Relaxed structures: Pnma YF3(010) on Pm-3m CsPbBr3(100)

4 cells of YF3(010) on 3 of CsPbBr3(100), with [001] along [011]; the film is strained by −2.1% and −4.2% in the plane and +2.2% along its normal. The learned potential PET-MAD placed the film on the substrate, for up to three pairs of terminations. DFT then relaxed up to 6 Å on each side of the interface, with the rest of the substrate held and the rest of the film rigid, and the same atoms of each slab alone.

The interface (36 Br, 12 Cs, 144 F, 12 Pb and 48 Y atoms), relaxed in r2SCAN+rVV10:
252
Lattice="5.8804 5.8804 0 -11.7609 5.8804 0 0 0 56" pbc="T T F"
Pb -2.95 2.936 6.641
Pb 2.93 2.936 6.641
Pb -2.95 8.816 6.641
Br -0.008 2.933 7.008
Br -8.829 5.874 7.008
Br -2.949 5.874 7.008
Br 2.931 5.874 7.008
Br -5.888 8.814 7.008
Br -0.008 8.814 7.008
Br -2.949 2.935 9.471
Br 2.932 2.935 9.471
Cs -5.882 5.877 9.49
Cs -0.001 5.877 9.49
Br -2.949 8.816 9.471
Cs -5.882 11.757 9.49
Br -5.88 2.94 12.467
Pb -2.94 2.94 12.467
Br 0 2.94 12.467
Pb 2.94 2.94 12.467
Br -8.821 5.88 12.467
Br -2.94 5.88 12.467
Br 2.94 5.88 12.467
Br -5.88 8.821 12.467
Pb -2.94 8.821 12.467
Cs 0 0 15.407
Br -2.94 2.94 15.407
Br 2.94 2.94 15.407
Cs -5.88 5.88 15.407
Cs 0 5.88 15.407
Br -2.94 8.821 15.407
Br -5.88 2.94 18.347
Pb -2.94 2.94 18.347
Br 0 2.94 18.347
Pb 2.94 2.94 18.347
Br -8.821 5.88 18.347
Br -2.94 5.88 18.347
Br 2.94 5.88 18.347
Br -5.88 8.821 18.347
Pb -2.94 8.821 18.347
Cs 0 0 21.288
Br -2.94 2.94 21.288
Br 2.94 2.94 21.288
Cs -5.88 5.88 21.288
Cs 0 5.88 21.288
Br -2.94 8.821 21.288
Br -0.03 8.753 23.798
Br -8.649 5.876 23.944
Br -3.056 5.874 24.113
Br -5.876 9.053 24.12
Pb -2.928 8.838 24.249
Pb -3.035 2.901 24.342
Br 2.741 5.864 24.274
Pb -8.819 8.796 24.334
Br -0.048 2.795 24.529
Cs -0.222 6.028 26.548
Cs -5.899 5.886 26.602
Cs -11.269 5.793 26.774
Br -3.799 2.977 27.245
Br -8.496 8.347 27.169
Br -2.599 8.981 27.222
F 1.026 2.375 29.228
F -1.62 3.96 29.225
F -6.106 4.129 29.228
F 4.179 5.327 29.216
F -9.302 5.382 29.204
F -3.304 6.642 29.214
F 1.035 6.605 29.216
F -6.081 8.239 29.22
F -1.077 7.789 30.294
F -2.748 1.673 30.388
Y -4.776 2.731 30.356
F -7.19 6.133 30.418
Y -2.136 9.825 30.391
F 0.381 0.385 30.534
Y 2.314 5.374 30.536
Y -9.22 7.168 30.49
F -4.167 8.982 30.541
F -8.4 9.221 30.504
Y -0.676 2.453 30.576
F 0.261 4.575 30.645
F -3.931 4.747 30.597
Y -1.801 5.682 30.561
Y -5.051 6.791 30.553
Y -6.217 10.041 30.553
F -6.199 3.871 31.758
F -9.173 5.327 31.791
F 4.117 5.393 31.835
F 1.107 6.831 31.782
F -3.236 6.867 31.838
F -6.247 8.239 31.841
F 1.162 2.439 31.851
F -1.84 3.868 31.865
F -1.051 1.722 32.726
F -4.065 3.085 32.718
F 1.934 4.68 32.727
F -5.455 6.109 32.704
F -1.1 6.087 32.707
F -8.472 7.512 32.715
F -2.486 9.08 32.707
F -5.525 10.439 32.719
Y 1.843 2.811 34.022
Y -2.219 3.178 34.027
F -0.122 3.945 34.007
Y -5.51 4.261 33.986
F -3.335 5.146 34.014
F -7.468 5.405 34.018
Y 4.786 5.747 34.03
Y 0.743 6.125 34.01
F -10.683 6.603 34.016
F 2.822 6.873 34.03
Y -2.568 7.233 34.025
Y -6.619 7.574 34.027
F -0.393 8.075 34.035
F -4.535 8.343 34.013
F -7.737 9.543 34.02
Y -3.664 10.521 33.996
F -1.019 1.723 35.307
F -4.06 3.092 35.306
F 1.921 4.664 35.307
F -1.119 6.032 35.306
F -5.429 6.134 35.307
F -8.47 7.503 35.306
F -2.489 9.074 35.307
F -5.53 10.443 35.306
F 1.183 2.457 36.218
F -1.859 3.83 36.218
F -6.168 3.927 36.218
F -9.21 5.3 36.218
F 4.123 5.397 36.218
F 1.081 6.77 36.218
F -3.228 6.868 36.218
F -6.269 8.24 36.218
F -2.76 1.611 37.509
Y -0.679 2.367 37.51
Y -4.706 2.749 37.51
F 0.18 4.551 37.509
F -3.95 4.831 37.51
Y 2.262 5.308 37.51
Y -1.766 5.689 37.51
F -7.17 6.021 37.509
F -11.301 6.301 37.51
Y -5.089 6.778 37.51
Y -9.117 7.159 37.51
F -1.01 7.771 37.51
F -4.23 8.961 37.509
F -8.361 9.241 37.51
Y -2.149 9.718 37.51
Y -6.177 10.099 37.51
F 1.182 2.456 38.802
F -1.861 3.83 38.8
F -6.169 3.926 38.802
F -9.211 5.3 38.8
F 4.122 5.396 38.802
F 1.079 6.77 38.8
F -3.229 6.867 38.802
F -6.271 8.24 38.8
F -1.018 1.723 39.711
F -4.059 3.096 39.711
F 1.922 4.663 39.711
F -1.119 6.036 39.711
F -5.429 6.133 39.711
F -8.469 7.506 39.711
F -2.489 9.074 39.711
F -5.529 10.446 39.711
Y 1.83 2.807 41.003
Y -2.199 3.187 41.003
F -0.118 3.941 41.003
Y -5.52 4.277 41.003
F -3.338 5.133 41.001
F -7.468 5.411 41.003
Y 4.77 5.747 41.003
Y 0.741 6.127 41.003
F -10.688 6.603 41.001
F 2.822 6.881 41.003
Y -2.58 7.217 41.003
Y -6.609 7.597 41.003
F -0.398 8.073 41.001
F -4.528 8.351 41.003
F -7.748 9.543 41.001
Y -3.669 10.537 41.003
F -1.019 1.723 42.294
F -4.06 3.092 42.292
F 1.921 4.664 42.294
F -1.119 6.032 42.292
F -5.429 6.134 42.294
F -8.47 7.503 42.292
F -2.489 9.074 42.294
F -5.53 10.443 42.292
F 1.183 2.457 43.204
F -1.859 3.83 43.205
F -6.168 3.927 43.204
F -9.21 5.3 43.205
F 4.123 5.397 43.204
F 1.081 6.77 43.205
F -3.228 6.868 43.204
F -6.269 8.24 43.205
F -2.756 1.613 44.495
Y -0.674 2.377 44.504
Y -4.715 2.746 44.504
F 0.184 4.553 44.495
F -3.952 4.828 44.493
Y 2.267 5.317 44.504
Y -1.775 5.686 44.504
F -7.166 6.023 44.495
F -11.303 6.298 44.493
Y -5.084 6.787 44.504
Y -9.126 7.156 44.504
F -1.012 7.768 44.493
F -4.226 8.964 44.495
F -8.362 9.238 44.493
Y -2.144 9.728 44.504
Y -6.185 10.096 44.504
F 1.18 2.445 45.806
F -1.841 3.832 45.806
F -6.171 3.916 45.806
F -9.192 5.302 45.806
F 4.12 5.386 45.806
F 1.099 6.772 45.806
F -3.231 6.856 45.806
F -6.252 8.242 45.806
F -1.043 1.703 46.689
F -4.039 3.118 46.689
F 1.897 4.643 46.689
F -5.453 6.113 46.689
F -1.099 6.058 46.689
F -8.449 7.528 46.689
F -2.513 9.053 46.689
F -5.509 10.468 46.689
Y 1.893 2.838 48.012
Y -2.234 3.119 48.013
F -0.155 3.894 48.035
Y -5.457 4.308 48.012
F -3.291 5.168 48.035
F -7.505 5.364 48.035
Y 4.833 5.778 48.012
Y 0.706 6.06 48.013
F -10.641 6.638 48.035
F 2.785 6.835 48.035
Y -2.517 7.248 48.012
Y -6.644 7.53 48.013
F -0.35 8.108 48.035
F -4.565 8.305 48.035
F -7.701 9.578 48.035
Y -3.704 10.47 48.013
F -1.078 1.719 49.305
F -4.055 3.157 49.306
F 1.863 4.66 49.305
F -5.488 6.13 49.305
F -1.115 6.097 49.306
F -8.465 7.567 49.306
F -2.548 9.07 49.305
F -5.525 10.508 49.306

The strained slab of Pnma YF3(010) alone (144 F and 48 Y atoms), relaxed in r2SCAN+rVV10:
192
Lattice="5.8804 5.8804 0 -11.7609 5.8804 0 0 0 33.6" pbc="T T F"
F 1.166 2.392 6.773
F -1.797 3.839 6.773
F -6.183 3.864 6.774
F -9.146 5.31 6.772
F 4.106 5.33 6.772
F -3.245 6.799 6.771
F 1.144 6.779 6.772
F -6.208 8.248 6.773
F -2.725 1.659 8.034
F 0.215 4.6 8.034
F -4.005 4.789 8.035
F -7.135 6.07 8.036
F -11.356 6.26 8.033
F -1.065 7.73 8.032
F -4.195 9.01 8.032
F -8.415 9.2 8.035
Y -0.647 2.437 8.059
Y -4.782 2.711 8.059
Y 2.293 5.377 8.059
Y -1.842 5.652 8.059
Y -5.057 6.847 8.058
Y -9.193 7.122 8.059
Y -2.117 9.788 8.059
Y -6.252 10.062 8.059
F 1.157 2.431 9.38
F -1.836 3.848 9.38
F -6.193 3.901 9.38
F -9.188 5.318 9.379
F 4.097 5.372 9.379
F -3.253 6.843 9.379
F 1.103 6.788 9.379
F -6.246 8.258 9.38
F -1.037 1.712 10.257
F -4.057 3.101 10.256
F 1.903 4.652 10.256
F -1.117 6.042 10.255
F -5.448 6.121 10.256
F -8.468 7.511 10.256
F -2.508 9.062 10.256
F -5.528 10.451 10.256
Y 1.842 2.802 11.563
Y -2.208 3.163 11.563
F -0.124 3.928 11.568
Y -5.509 4.272 11.563
F -3.333 5.128 11.567
F -7.474 5.398 11.568
Y 4.782 5.742 11.563
Y 0.732 6.103 11.563
F -10.684 6.599 11.568
F 2.816 6.868 11.568
Y -2.569 7.212 11.563
Y -6.618 7.573 11.563
F -0.394 8.069 11.568
F -4.534 8.338 11.568
F -7.744 9.539 11.567
Y -3.678 10.514 11.563
F -1.021 1.716 12.854
F -4.061 3.085 12.852
F 1.919 4.656 12.854
F -1.121 6.025 12.852
F -5.431 6.126 12.854
F -8.472 7.495 12.852
F -2.491 9.066 12.854
F -5.532 10.435 12.852
F 1.181 2.45 13.764
F -1.861 3.822 13.764
F -6.17 3.92 13.764
F -9.211 5.292 13.764
F 4.121 5.39 13.764
F 1.079 6.763 13.764
F -3.229 6.86 13.764
F -6.271 8.233 13.764
F -2.762 1.603 15.055
Y -0.681 2.36 15.056
Y -4.708 2.741 15.056
F 0.178 4.543 15.055
F -3.952 4.823 15.056
Y 2.26 5.3 15.056
Y -1.768 5.681 15.056
F -7.172 6.013 15.055
F -11.303 6.293 15.056
Y -5.091 6.77 15.056
Y -9.119 7.151 15.056
F -1.012 7.763 15.056
F -4.232 8.954 15.055
F -8.363 9.234 15.056
Y -2.151 9.71 15.056
Y -6.178 10.092 15.056
F 1.18 2.449 16.348
F -1.863 3.823 16.346
F -6.171 3.919 16.348
F -9.213 5.293 16.346
F 4.12 5.389 16.348
F 1.077 6.763 16.346
F -3.231 6.859 16.348
F -6.273 8.233 16.346
F -1.02 1.716 17.257
F -4.061 3.088 17.257
F 1.92 4.656 17.257
F -1.12 6.028 17.257
F -5.431 6.126 17.257
F -8.471 7.498 17.257
F -2.49 9.066 17.257
F -5.531 10.439 17.257
Y 1.828 2.799 18.549
Y -2.201 3.179 18.549
F -0.12 3.933 18.549
Y -5.522 4.269 18.549
F -3.34 5.126 18.547
F -7.47 5.403 18.549
Y 4.768 5.739 18.549
Y 0.739 6.119 18.549
F -10.69 6.596 18.547
F 2.821 6.873 18.549
Y -2.582 7.209 18.549
Y -6.611 7.589 18.549
F -0.4 8.066 18.547
F -4.53 8.343 18.549
F -7.75 9.536 18.547
Y -3.671 10.53 18.549
F -1.021 1.716 19.84
F -4.061 3.085 19.838
F 1.919 4.656 19.84
F -1.121 6.025 19.838
F -5.431 6.126 19.84
F -8.472 7.495 19.838
F -2.491 9.066 19.84
F -5.532 10.435 19.838
F 1.181 2.45 20.75
F -1.861 3.822 20.751
F -6.17 3.92 20.75
F -9.211 5.292 20.751
F 4.121 5.39 20.75
F 1.079 6.763 20.751
F -3.229 6.86 20.75
F -6.271 8.233 20.751
F -2.758 1.605 22.042
F 0.182 4.546 22.042
F -3.954 4.82 22.039
F -7.168 6.016 22.042
F -11.305 6.29 22.039
F -1.014 7.761 22.039
F -4.228 8.956 22.042
F -8.364 9.231 22.039
Y -0.675 2.37 22.05
Y -4.717 2.738 22.05
Y 2.265 5.31 22.05
Y -1.777 5.678 22.05
Y -5.086 6.78 22.05
Y -9.128 7.149 22.05
Y -2.146 9.72 22.05
Y -6.187 10.089 22.05
F 1.178 2.438 23.352
F -1.843 3.824 23.352
F -6.173 3.908 23.352
F -9.194 5.294 23.352
F 4.118 5.378 23.352
F -3.233 6.848 23.352
F 1.097 6.764 23.352
F -6.254 8.235 23.352
F -1.045 1.695 24.235
F -4.041 3.11 24.235
F 1.895 4.636 24.235
F -5.455 6.106 24.235
F -1.1 6.05 24.235
F -8.451 7.52 24.235
F -2.515 9.046 24.235
F -5.511 10.461 24.235
Y 1.891 2.83 25.558
Y -2.236 3.112 25.559
F -0.157 3.887 25.582
Y -5.459 4.3 25.558
F -3.292 5.16 25.581
F -7.507 5.357 25.582
Y 4.832 5.77 25.558
Y 0.704 6.052 25.559
F -10.643 6.63 25.581
F 2.783 6.827 25.582
Y -2.519 7.24 25.558
Y -6.646 7.522 25.559
F -0.352 8.1 25.581
F -4.567 8.297 25.582
F -7.703 9.57 25.581
Y -3.706 10.463 25.559
F -1.079 1.712 26.851
F -4.057 3.15 26.852
F 1.861 4.652 26.851
F -5.49 6.122 26.851
F -1.116 6.09 26.852
F -8.467 7.56 26.852
F -2.55 9.062 26.851
F -5.527 10.5 26.852

The interface (36 Br, 12 Cs, 144 F, 12 Pb and 48 Y atoms), relaxed in r2SCAN+rVV10:
252
Lattice="5.8804 5.8804 0 -11.7609 5.8804 0 0 0 57.6" pbc="T T F"
Br -2.968 2.928 7.179
Br 2.912 2.928 7.179
Br -2.968 8.808 7.179
Cs -5.887 5.877 7.83
Cs -0.006 5.877 7.83
Cs 5.874 5.877 7.83
Pb -2.951 2.939 10.075
Pb 2.93 2.939 10.075
Pb -2.951 8.819 10.075
Br -0.009 2.929 10.273
Br -8.84 5.877 10.269
Br -2.959 5.877 10.269
Br 2.921 5.877 10.269
Br -5.889 8.809 10.273
Br -0.009 8.809 10.273
Cs 0 0 13.149
Br -2.94 2.94 13.149
Br 2.94 2.94 13.149
Cs -5.88 5.88 13.149
Cs 0 5.88 13.149
Br -2.94 8.821 13.149
Br -5.88 2.94 16.089
Pb -2.94 2.94 16.089
Br 0 2.94 16.089
Pb 2.94 2.94 16.089
Br -8.821 5.88 16.089
Br -2.94 5.88 16.089
Br 2.94 5.88 16.089
Br -5.88 8.821 16.089
Pb -2.94 8.821 16.089
Cs 0 0 19.029
Br -2.94 2.94 19.029
Br 2.94 2.94 19.029
Cs -5.88 5.88 19.029
Cs 0 5.88 19.029
Br -2.94 8.821 19.029
Br -5.88 2.94 21.969
Pb -2.94 2.94 21.969
Br 0 2.94 21.969
Pb 2.94 2.94 21.969
Br -8.821 5.88 21.969
Br -2.94 5.88 21.969
Br 2.94 5.88 21.969
Br -5.88 8.821 21.969
Pb -2.94 8.821 21.969
Cs -5.787 5.699 24.71
Br -2.892 2.536 24.918
Br 2.652 2.737 24.928
Cs 0.243 5.793 25.045
Br -2.918 9.381 24.99
Cs -5.929 11.699 25.111
Br -2.84 5.863 27.003
Br -5.929 8.348 27.221
Br -5.907 3.048 27.56
Pb -2.973 2.941 27.731
Br 0.015 3.13 27.796
Pb -8.843 8.667 27.784
Pb -3.05 8.724 27.763
Br 3.16 5.8 27.861
Br -9.668 5.747 28.334
F -0.206 0.836 30.342
F -3.12 2.222 30.285
F 2.757 3.522 30.262
F -7.434 6.622 30.314
F -1.743 7.947 30.29
F -4.61 9.302 30.292
F -0.332 5.044 30.377
F -4.516 5.141 30.362
Y -10.524 5.41 31.404
F -6.816 10.429 31.412
F -5.363 3.083 31.522
F -8.47 4.357 31.488
F 1.794 5.807 31.457
Y 0.906 3.616 31.558
Y -6.39 5.138 31.589
Y 3.878 6.588 31.574
Y -0.249 6.871 31.6
F -9.725 7.468 31.599
F -1.169 2.877 31.684
Y -3.175 3.968 31.677
F -2.398 6.027 31.732
F -5.524 7.268 31.72
Y -3.472 8.051 31.688
Y -7.559 8.35 31.653
F -0.175 0.631 32.879
F -3.237 2.102 32.893
F 2.743 3.696 32.871
F -0.193 5.06 32.934
F -7.593 6.531 32.924
F -1.629 8.109 32.918
F -4.668 9.531 32.883
F -4.609 5.114 32.965
F 0.57 2.914 33.779
F -2.465 4.294 33.83
F -6.797 4.41 33.799
F -9.799 5.79 33.794
F 3.495 5.881 33.786
F 0.468 7.262 33.801
F -3.831 7.37 33.838
F -6.88 8.762 33.797
Y 0.506 1.069 35.067
F -1.463 2.199 35.088
F -4.68 3.41 35.113
Y 3.425 4.032 35.106
Y -0.603 4.376 35.105
F 1.472 5.154 35.114
Y -3.918 5.499 35.127
Y -7.969 5.857 35.096
F -1.735 6.345 35.097
F -5.88 6.638 35.1
Y 2.328 7.329 35.102
F -9.083 7.831 35.096
Y -0.973 8.437 35.108
Y -5.024 8.821 35.106
F -2.939 9.559 35.113
F -6.164 10.765 35.12
F 0.574 2.94 36.394
F -2.466 4.308 36.392
F -6.777 4.41 36.394
F -9.817 5.778 36.392
F 3.514 5.88 36.394
F 0.474 7.248 36.392
F -3.836 7.35 36.394
F -6.877 8.719 36.392
F -0.164 0.733 37.304
F -3.206 2.106 37.305
F 2.776 3.673 37.304
F -0.266 5.046 37.305
F -4.574 5.144 37.304
F -7.616 6.516 37.305
F -1.634 8.084 37.304
F -4.676 9.456 37.305
F -1.167 2.827 38.596
F -5.297 3.107 38.596
Y 0.915 3.584 38.596
Y -3.113 3.965 38.596
F -8.517 4.297 38.596
Y -6.436 5.054 38.596
Y -10.464 5.435 38.596
F 1.774 5.767 38.596
F -2.357 6.047 38.596
Y 3.855 6.524 38.596
Y -0.173 6.905 38.596
F -5.577 7.237 38.596
F -9.708 7.517 38.596
Y -3.496 7.994 38.596
Y -7.524 8.375 38.596
F -6.768 10.457 38.596
F -0.165 0.732 39.889
F -3.208 2.106 39.887
F 2.775 3.672 39.889
F -0.268 5.046 39.887
F -4.576 5.143 39.889
F -7.618 6.516 39.887
F -1.635 8.083 39.889
F -4.678 9.457 39.887
F 0.575 2.939 40.797
F -2.465 4.312 40.797
F -6.776 4.409 40.797
F -9.816 5.782 40.797
F 3.515 5.88 40.797
F -3.836 7.35 40.797
F 0.475 7.252 40.797
F -6.876 8.722 40.797
Y 0.483 1.083 42.089
F -1.465 2.216 42.09
F -4.685 3.409 42.088
Y 3.423 4.023 42.089
Y -0.606 4.403 42.089
F 1.476 5.157 42.09
Y -3.927 5.493 42.089
Y -7.956 5.873 42.089
F -1.745 6.349 42.088
F -5.875 6.627 42.09
Y 2.334 7.343 42.089
F -9.095 7.819 42.088
Y -0.987 8.433 42.089
Y -5.016 8.813 42.089
F -2.935 9.567 42.09
F -6.155 10.76 42.088
F 0.574 2.94 43.38
F -2.466 4.308 43.379
F -6.777 4.41 43.38
F -9.817 5.778 43.379
F 3.514 5.88 43.38
F 0.474 7.248 43.379
F -3.836 7.35 43.38
F -6.877 8.719 43.379
F -0.164 0.733 44.291
F -3.206 2.106 44.291
F 2.776 3.673 44.291
F -0.266 5.046 44.291
F -4.574 5.144 44.291
F -7.616 6.516 44.291
F -1.634 8.084 44.291
F -4.676 9.456 44.291
F -1.163 2.829 45.582
F -5.299 3.104 45.579
Y 0.92 3.593 45.591
Y -3.122 3.962 45.591
F -8.513 4.299 45.582
Y -6.431 5.063 45.591
Y -10.473 5.432 45.591
F 1.777 5.769 45.582
F -2.359 6.044 45.579
Y 3.86 6.533 45.591
Y -0.182 6.902 45.591
F -5.573 7.24 45.582
F -9.709 7.514 45.579
Y -3.491 8.004 45.591
Y -7.532 8.372 45.591
F -6.769 10.454 45.579
F -0.167 0.721 46.892
F -3.188 2.108 46.892
F 2.773 3.662 46.892
F -0.248 5.048 46.892
F -4.578 5.132 46.892
F -7.599 6.518 46.892
F -1.637 8.072 46.892
F -4.658 9.458 46.892
F 0.55 2.919 47.775
F -2.445 4.334 47.775
F -6.8 4.389 47.775
F -9.796 5.804 47.775
F 3.491 5.859 47.775
F -3.86 7.329 47.775
F 0.495 7.274 47.775
F -6.856 8.744 47.775
Y 0.546 1.114 49.099
F -1.502 2.17 49.122
F -4.638 3.443 49.122
Y 3.486 4.054 49.099
Y -0.641 4.336 49.099
F 1.438 5.111 49.122
Y -3.864 5.524 49.099
Y -7.991 5.806 49.099
F -1.697 6.384 49.122
F -5.912 6.581 49.122
Y 2.299 7.276 49.099
F -9.048 7.854 49.122
Y -0.924 8.464 49.099
Y -5.051 8.746 49.099
F -2.972 9.521 49.122
F -6.108 10.794 49.122
F 0.516 2.936 50.392
F -6.835 4.406 50.392
F -2.462 4.373 50.392
F -9.812 5.843 50.392
F 3.456 5.876 50.392
F -3.895 7.346 50.392
F 0.479 7.314 50.392
F -6.872 8.784 50.392
